Relaxed structures from a DFT study of atomic H adsorbed on bare AlN(10-10)

They can include metastable forms and reference structures, such as a clean host or a free molecule. Learned potentials proposed many of the starting structures, and made any amorphous part.

A slab (Al48HN48, net moment 1 μB), relaxed in r2SCAN+rVV10 with the first 48 atoms held:
97
Lattice="10.556 0 0 -4.6852 8.7729 0 0 0 26" pbc="T T F"
N 8.3 0.931 5.001
N 0.482 2.393 5
N 3.22 3.856 5
N 5.958 5.318 5
N -1.861 6.78 5
N 0.877 8.242 5
Al 1.306 0.851 5.201
Al 4.044 2.313 5.201
Al 6.782 3.775 5.202
Al -1.037 5.237 5.201
Al 1.701 6.699 5.201
Al 4.439 8.161 5.201
Al 6.656 0.716 5.763
N 3.024 0.928 5.84
Al -1.162 2.178 5.763
N 5.762 2.39 5.841
Al 1.576 3.64 5.763
N -2.057 3.853 5.841
Al 4.313 5.102 5.763
N 0.681 5.315 5.84
Al -3.505 6.564 5.763
N 3.419 6.777 5.84
Al -0.767 8.026 5.763
N -4.399 8.239 5.84
N 6.92 0.221 7.64
N -0.898 1.683 7.64
N 1.84 3.146 7.64
N 4.577 4.608 7.64
N -3.241 6.07 7.64
N -0.503 7.532 7.64
Al -0.009 0.019 7.68
Al 2.728 1.482 7.68
Al 5.466 2.944 7.681
Al -2.352 4.406 7.681
Al 0.386 5.868 7.68
Al 3.123 7.33 7.68
Al 5.277 0.003 8.512
N 1.644 0.218 8.535
Al 8.015 1.465 8.512
N 4.381 1.681 8.535
Al 0.197 2.927 8.512
N 7.119 3.143 8.536
Al 2.934 4.389 8.512
N -0.699 4.605 8.535
Al 5.673 5.851 8.512
N 2.038 6.067 8.535
Al -2.146 7.314 8.512
N 4.777 7.529 8.535
Al 1.367 0.738 10.344
N 8.293 0.957 10.324
Al 4.106 2.204 10.346
N 0.474 2.411 10.311
Al 6.846 3.655 10.345
N 3.203 3.877 10.324
Al -0.976 5.125 10.334
N 5.948 5.332 10.327
Al 1.766 6.58 10.344
N -1.87 6.8 10.324
Al 4.496 8.049 10.345
N 0.872 8.259 10.326
Al 6.645 0.754 11.185
N 3.014 0.955 11.211
Al -1.159 2.21 11.197
N 5.752 2.417 11.221
Al 1.548 3.656 11.197
N -2.055 3.882 11.221
Al 4.289 5.133 11.185
N 0.657 5.331 11.221
Al 7.026 6.604 11.17
N 3.403 6.8 11.221
Al -0.785 8.07 11.17
N 6.141 8.263 11.211
N 6.937 0.201 13.028
N -0.882 1.683 13.003
N 1.833 3.133 13.003
Al 8.191 4.348 13.043
N 4.586 4.583 13.028
Al 0.443 5.848 13.043
N -3.219 6.04 13.019
N -0.488 7.499 13.019
Al 10.547 0.004 13.084
Al 2.743 1.474 13.084
Al 5.486 2.91 13.102
Al 3.143 7.296 13.102
Al -2.223 7.462 13.614
Al 5.216 0.122 13.657
Al 7.979 1.578 13.68
Al 2.862 4.483 13.68
Al 5.609 5.97 13.657
N 1.644 0.22 13.826
N 4.389 1.662 13.853
N 7.137 3.124 13.865
N -0.682 4.576 13.87
N 2.046 6.043 13.865
N 4.79 7.513 13.853
Al 0.228 2.873 13.976
H -0.82 4.835 14.847
